Relaxed surfaces of GeZnAl2As4 (P-42m)

Miller indices refer to the conventional cell with roughly a = 5.7 Å, c = 5.6 Å. A slab's termination, or an adsorbate's site, needn't be the most stable one. Unless it was free, the lattice is the bulk crystal's, which may come from another functional.

A (110) slab (6 Al, 12 As, 3 Ge and 3 Zn atoms), relaxed in r2SCAN with the first 8 atoms held:
24
Lattice="5.6407 0 0 0 8.0264 0 0 0 23.9932" pbc="T T F"
As 1.403 0 11.024
Al 2.82 2.007 11.003
As 1.403 4.013 10.983
Al 2.82 6.02 11.003
Zn 0 0 13.01
As 4.238 1.986 13.01
Ge 0 4.013 13.01
As 4.238 6.04 13.01
As 1.351 4.013 6.673
As 1.156 0 6.847
Al 2.423 2.02 7.427
Al 2.423 6.007 7.427
Zn 0.142 4.013 8.84
Ge 5.61 0 8.995
As 4.27 2.056 8.997
As 4.27 5.97 8.997
As 1.471 0 14.967
As 1.411 4.013 15.041
Al 2.863 2.03 15.075
Al 2.863 5.997 15.075
Ge 5.257 0 16.489
Zn 5.215 4.013 16.589
As 4.099 1.949 17.217
As 4.099 6.077 17.217

A (101) slab (6 Al, 12 As, 3 Ge and 3 Zn atoms), relaxed in r2SCAN with the first 8 atoms held:
24
Lattice="5.6755 0 0 0 8.0018 0 0 0 23.9622" pbc="T T F"
Al 2.838 1.939 10.976
As 1.433 3.955 10.971
Zn 2.838 5.94 10.976
As 1.433 7.925 10.981
As 4.242 1.922 12.991
Ge 0 3.927 12.976
As 4.242 5.932 12.961
Al 0 7.928 12.976
As 1.336 3.949 6.813
As 1.171 7.927 6.829
Zn 2.436 1.9 7.394
Al 2.417 5.957 7.477
Al 0.068 3.939 8.864
Ge 0 7.96 8.936
As 4.259 1.96 8.966
As 4.289 5.937 9.015
As 1.46 3.894 15.003
Al 2.859 5.913 15.014
As 1.479 7.957 14.966
Zn 2.937 1.932 15.064
Al 5.278 3.895 16.523
Ge 5.334 7.93 16.524
As 4.104 5.952 17.2
As 4.172 1.856 17.293

A (001) slab (12 Al, 24 As, 6 Ge and 6 Zn atoms), relaxed in r2SCAN with the first 24 atoms held:
48
Lattice="8.0264 0 0 0 8.0264 0 0 0 29.4591" pbc="T T F"
As 0 2.027 11.208
As 4.013 1.986 11.208
As 0 6 11.208
As 4.013 6.04 11.208
Ge 0 0 12.611
Zn 4.013 0 12.611
Zn 0 4.013 12.611
Ge 4.013 4.013 12.611
As 2.027 0 14.014
As 6 0 14.014
As 1.986 4.013 14.014
As 6.04 4.013 14.014
Al 2.007 2.007 15.431
Al 6.02 2.007 15.431
Al 2.007 6.02 15.431
Al 6.02 6.02 15.431
As 0 2.027 16.848
As 4.013 1.986 16.848
As 0 6 16.848
As 4.013 6.04 16.848
Ge 0 0 18.251
Zn 4.013 0 18.251
Zn 0 4.013 18.251
Ge 4.013 4.013 18.251
Ge 0 0.349 6.717
Zn 0 2.725 7.381
Zn 4.013 0.56 7.541
Ge 4.013 3.08 7.536
As 1.936 4.028 8.29
As 6.09 4.028 8.29
As 1.894 7.988 8.337
As 6.132 7.988 8.337
Al 2.004 1.96 9.793
Al 6.022 1.96 9.793
Al 2.008 6.013 9.784
Al 6.018 6.013 9.784
As 1.939 0 19.66
As 6.087 0 19.66
As 2.071 4.014 19.684
As 5.955 4.014 19.684
Al 1.822 2.024 21.111
Al 6.205 2.024 21.111
Al 1.822 6.003 21.111
Al 6.205 6.003 21.111
As 4.013 1.158 22.123
As 4.013 6.868 22.123
As 0 2.744 22.611
As 0 5.283 22.61

A (211) slab (10 Al, 20 As, 5 Ge and 5 Zn atoms), relaxed in r2SCAN with the first 16 atoms held:
40
Lattice="8.0018 0 0 0.0493 9.8101 0 0 0 24.3908" pbc="T T F"
As 0.022 0.778 10.471
As 4.053 0.786 10.477
Ge 0.049 3.243 10.462
Al 4.05 3.243 10.462
As 2.069 7.323 11.599
As 6.08 7.348 11.617
Al 2.087 9.78 11.62
Zn 6.088 9.78 11.62
As 0.077 4.05 12.791
As 4.047 4.042 12.786
Al 0.074 6.506 12.777
Ge 4.075 6.506 12.777
As 2.055 0.801 13.931
As 6.046 0.776 13.914
Zn 2.062 3.233 13.934
Al 6.063 3.233 13.934
As 6.065 0.415 6.578
As 2.121 0.559 6.761
Zn 6.012 2.437 7.66
Ge 4.161 9.303 7.739
As 4.128 6.971 7.924
Al 0.093 9.465 7.93
As 0.116 7.105 8.036
Al 2.184 1.58 8.873
As 2.014 3.98 9.207
Zn 2.121 6.644 9.212
Al 6.133 6.614 9.223
As 6.057 4.092 9.311
Ge 0.11 0.034 15.125
As 4.169 7.382 15.144
As 8.027 7.353 15.144
Al 3.982 0.068 15.221
Al 2.105 6.395 15.801
Zn 6.083 6.144 15.909
As 2.194 4.102 16.336
As 6.011 3.804 16.354
Al 0.199 2.914 16.805
As 0.752 0.638 17.462
As 3.256 0.656 17.525
Ge 3.95 3.11 17.839
